Relaxed surfaces of Hg3TeS2 (Cc)

Miller indices refer to the conventional cell with roughly a = 7.6 Å, b = 13.2 Å, c = 7.6 Å, beta = 109.4°. A slab's termination, or an adsorbate's site, needn't be the most stable one. Unless it was free, the lattice is the bulk crystal's, which may come from another functional.

A (101) slab (30 Hg, 20 S and 10 Te atoms), relaxed in r2SCAN+rVV10 with the first 12 atoms held:
60
Lattice="12.1781 0 0 0 12.9678 0 0 0 23.1518" pbc="T T F"
Hg 12.156 7.519 11.439
Hg 6.067 11.933 11.439
Te 1.445 1.092 11.587
S 7.552 1.072 11.559
Hg 5.958 3.078 11.581
Hg 12.047 3.406 11.581
S 1.463 5.412 11.559
Te 7.534 5.391 11.587
S 1.496 9.603 11.572
S 7.585 9.849 11.572
Hg 6.089 7.819 11.713
Hg 0 11.633 11.713
Te 7.532 1.178 6.91
Te 1.443 5.306 6.91
S 1.535 1.09 7.119
S 7.624 5.394 7.119
S 7.607 9.67 7.186
S 1.518 9.782 7.186
Hg 6.513 7.524 7.757
Hg 0.339 7.674 7.773
Hg 6.428 11.778 7.773
Hg 0.423 11.928 7.757
Hg 0.18 3.005 7.901
Hg 6.269 3.479 7.901
Hg 3.002 1.014 9.195
Hg 9.091 5.47 9.195
Hg 8.877 1.301 9.323
Hg 2.788 5.183 9.323
Hg 8.967 9.592 9.33
Hg 2.878 9.86 9.33
S 10.572 7.569 9.396
S 4.483 11.883 9.396
S 4.408 3.163 9.502
S 10.497 3.321 9.502
Te 4.398 7.527 9.497
Te 10.487 11.925 9.497
S 10.487 3.213 13.636
S 4.398 3.271 13.636
Hg 9.007 1.048 13.711
Hg 2.918 5.436 13.711
Te 10.57 7.529 13.739
S 4.428 7.558 13.702
Te 4.481 11.923 13.739
S 10.517 11.894 13.702
Hg 2.888 9.615 13.793
Hg 8.977 9.837 13.793
Hg 2.865 1.254 14.075
Hg 8.954 5.23 14.075
Hg 0.173 3.207 15.266
Hg 6.262 3.277 15.266
Hg 6.384 7.558 15.278
Hg 0.295 11.894 15.278
Hg 0.518 7.655 15.501
Hg 6.607 11.797 15.501
S 1.307 1.083 16.025
S 7.396 5.401 16.025
S 7.635 9.589 15.952
S 1.546 9.862 15.952
Te 7.787 1.197 16.226
Te 1.698 5.287 16.226

A (33-1) slab (30 Hg, 20 S and 10 Te atoms), relaxed in r2SCAN+rVV10 with the first 12 atoms held:
60
Lattice="7.48 0 0 -0.0074 21.1045 0 0 0 23.1517" pbc="T T F"
Hg 2.057 6.825 11.441
Hg 7.138 3.492 11.458
S 4.744 2.588 11.598
S 7.127 6.077 11.558
Te 2.261 9.611 11.569
Te 4.774 13.128 11.581
Hg 7.419 14.044 11.622
S 2.26 20.175 11.607
Hg 4.664 0.027 11.666
Hg 4.99 10.343 11.694
S 7.337 16.629 11.681
Hg 2.243 17.614 11.711
Te 4.621 2.682 6.906
Te 7.259 6.198 6.943
S 2.379 9.669 7.223
S 4.817 12.995 7.176
S 7.081 16.542 7.226
S 2.018 20.332 7.176
Hg 1.558 17.977 7.622
Hg 4.298 0.066 7.732
Hg 7.066 3.56 7.819
Hg 2.123 7.274 7.892
Hg 6.899 14.148 7.897
Hg 4.527 10.653 7.996
Hg 3.448 13.869 9.106
Hg 0.996 10.5 9.162
Hg 6.035 6.905 9.323
Te 3.399 16.644 9.338
Hg 3.66 3.44 9.402
Hg 1.155 0.071 9.457
S 1.143 2.635 9.515
S 3.586 6.053 9.511
S 6.124 9.516 9.526
S 1.034 13.063 9.469
Hg 6.13 17.21 9.51
Te 6.057 20.066 9.485
S 6.051 20.015 13.588
Te 1.044 2.474 13.677
Te 3.52 6.068 13.745
S 3.548 16.563 13.681
Hg 6.148 7.002 13.794
S 6.187 9.593 13.82
S 1.072 13.165 13.768
Hg 6.011 17.411 13.812
Hg 1.123 10.611 13.936
Hg 1.032 20.747 13.867
Hg 3.696 3.277 13.981
Hg 3.529 13.982 13.993
Hg 4.712 0.126 15.285
Hg 4.418 10.547 15.27
Hg 6.803 14.031 15.344
Hg 6.951 3.902 15.438
Hg 2.045 17.579 15.38
Hg 1.817 7.391 15.477
S 4.936 2.506 16.01
S 7.145 6.273 16.036
S 4.669 12.972 15.995
S 2.221 9.762 16.076
Te 7.095 16.626 16.249
Te 2.338 20.184 16.253

A (22-1) slab (48 Hg, 32 S and 16 Te atoms), relaxed in r2SCAN+rVV10 with the first 36 atoms held:
96
Lattice="7.48 0 0 -2.4894 28.4701 0 0 0 27.1278" pbc="T T F"
Hg 1.184 0.696 11.355
Hg -0.061 14.931 11.355
Te 4.774 14.02 11.453
Te 3.529 28.255 11.453
Te 2.261 10.541 11.974
Hg 4.99 11.283 11.987
Te 1.017 24.776 11.974
Hg 3.745 25.518 11.987
Hg 2.057 7.768 12.269
Hg 0.812 22.003 12.269
S -0.353 7.046 12.498
S -1.597 21.281 12.498
Hg -0.342 4.476 12.791
Hg -1.587 18.711 12.791
S 4.744 3.604 13.066
S 3.499 17.839 13.066
Hg 4.664 1.082 13.521
Hg 3.419 15.318 13.521
S 2.268 0.128 13.607
S 1.023 14.363 13.607
Hg 1.006 11.848 14.098
Hg -0.239 26.083 14.098
S 6.1 10.869 14.217
S 4.855 25.104 14.217
Te 3.537 7.394 14.649
Hg 6.182 8.305 14.551
Te 2.292 21.629 14.649
Hg 4.937 22.54 14.551
Te 1.024 3.915 15.17
Hg 3.752 4.657 15.182
Te -0.221 18.15 15.17
Hg 2.508 18.892 15.182
Hg 0.819 1.142 15.464
Hg -0.425 15.377 15.464
S 5.89 0.42 15.693
S 4.646 14.655 15.693
S 3.394 27.288 7.134
S 1 24.121 7.548
S 2.296 10.026 7.729
Te -0.403 6.543 7.884
Te -1.562 20.727 7.88
Hg -2.009 27.714 8.073
Te 4.56 3.114 8.367
Te 3.357 17.387 8.398
Hg 3.13 24.883 8.374
Hg 1.92 7.68 8.698
Hg 4.38 10.188 8.746
Hg 0.802 21.816 8.667
Hg 4.973 0.475 8.886
S 0.765 13.943 9.11
Hg 7.052 4.068 9.151
Hg 5.835 18.264 9.219
S -0.074 27.957 9.361
Hg 3.012 14.925 9.539
Hg -0.075 25.314 9.507
Hg 1.243 11.601 9.625
S 4.929 24.441 9.932
S 6.316 10.154 10.047
Hg 4.842 21.796 10.207
Hg 5.972 7.465 10.289
S 3.489 6.7 10.385
S 2.339 21.02 10.434
Hg 3.602 4.024 10.818
Hg 2.37 18.409 10.808
S 1.083 3.268 10.924
S -0.113 17.548 11.002
Hg 4.752 12.138 16.148
S 1.107 25.261 16.136
S 2.242 11.25 16.233
Hg 3.504 26.327 16.208
S -0.145 7.468 16.678
Hg 2.072 8.732 16.741
S -1.487 22.07 16.794
Hg 0.994 22.744 16.938
Hg 4.317 1.803 17.211
Hg -1.59 19.564 17.202
S 3.677 18.271 17.349
S 4.825 4.236 17.433
Hg -0.404 26.583 17.564
Hg 0.613 12.472 17.736
Hg -0.288 4.433 17.836
Hg 5.827 8.911 17.934
Te 0.966 15.182 17.955
Te 1.994 0.777 18.085
Hg 3.653 15.356 18.11
Hg 4.174 23.156 18.278
Hg 1.92 19.429 18.551
Te 5.726 11.527 18.698
Te 4.635 25.809 18.68
S 3.454 8.372 18.871
Hg 2.62 6.185 18.983
S 2.151 22.01 19.013
S 1.52 4.177 19.353
S -0.337 19.345 19.513
Hg -1.17 17.135 19.655
S 5.209 15.114 19.936

A (021) slab (36 Hg, 24 S and 12 Te atoms), relaxed in r2SCAN+rVV10 with the first 28 atoms held:
72
Lattice="9.6482 0 0 1.93 14.7931 0 0 0 28.5631" pbc="T T F"
Te 9.387 1.136 11.898
Te 10.352 8.533 11.898
Hg 6.633 5.214 12.201
Hg 7.598 12.611 12.201
S 5.45 2.953 12.622
S 6.415 10.349 12.622
Hg 2.706 7.009 13.187
Hg 3.671 14.406 13.187
S 1.688 4.675 13.481
S 2.653 12.071 13.481
Hg 7.191 1.412 13.607
Hg 8.156 8.808 13.607
Hg 3.525 3.11 14.343
S 7.492 6.427 14.289
Hg 4.49 10.506 14.343
S 8.457 13.824 14.289
S 2.728 0.798 15.187
Hg 9.457 5.018 15.19
S 3.693 8.194 15.187
Hg 10.422 12.415 15.19
Te 8.451 2.51 15.888
Te 9.416 9.906 15.888
Hg 5.662 6.765 16.051
Hg 6.627 14.161 16.051
Te 4.578 4.266 16.665
Te 5.543 11.663 16.665
Hg 0.859 0.948 16.969
Hg 1.824 8.344 16.969
Te 6.824 13.356 6.886
S 1.316 7.426 7.649
S 2.304 14.589 7.734
Hg 7.258 11 7.905
Hg 4.434 13.255 8.131
S 6.996 8.699 8.469
Hg 2.484 9.29 8.476
S 6.477 1.51 8.619
Hg 1.523 1.664 8.551
Hg 2.606 5.865 9.055
Hg 7.546 3.432 9.371
S 2.76 3.383 9.594
Hg 9.05 7.95 9.571
S 3.618 11.019 9.56
Hg 10.104 14.53 9.651
S 9.231 12.256 10.196
S 8.609 5.256 10.401
Hg 5.459 9.314 10.515
Hg 4.839 1.5 10.585
Te 4.507 6.703 10.993
Te 5.395 13.987 11.009
Hg 0.802 3.649 11.385
Hg 1.515 11.284 11.397
S 0.931 5.964 17.326
S 11.234 13.482 17.39
Hg 6.504 2.677 17.929
Hg 7.474 10.116 17.966
S 6.899 7.569 18.246
S 5.539 0.315 18.377
Hg 3.41 11.995 18.409
Hg 8.735 5.404 18.741
Hg 2.847 4.636 18.827
S 1.784 2.215 19.005
S 2.869 9.482 19.05
Hg 9.354 13.56 19.215
Hg 3.331 0.238 19.55
Hg 5.124 6.998 19.744
Hg 10.433 10.275 19.733
S 7.529 3.818 20.071
S 8.351 11.272 20.086
Hg 9.237 2.022 20.243
Te 3.824 13.201 21.004
Te 3.221 5.924 21.169
Te 10.949 14.382 21.49
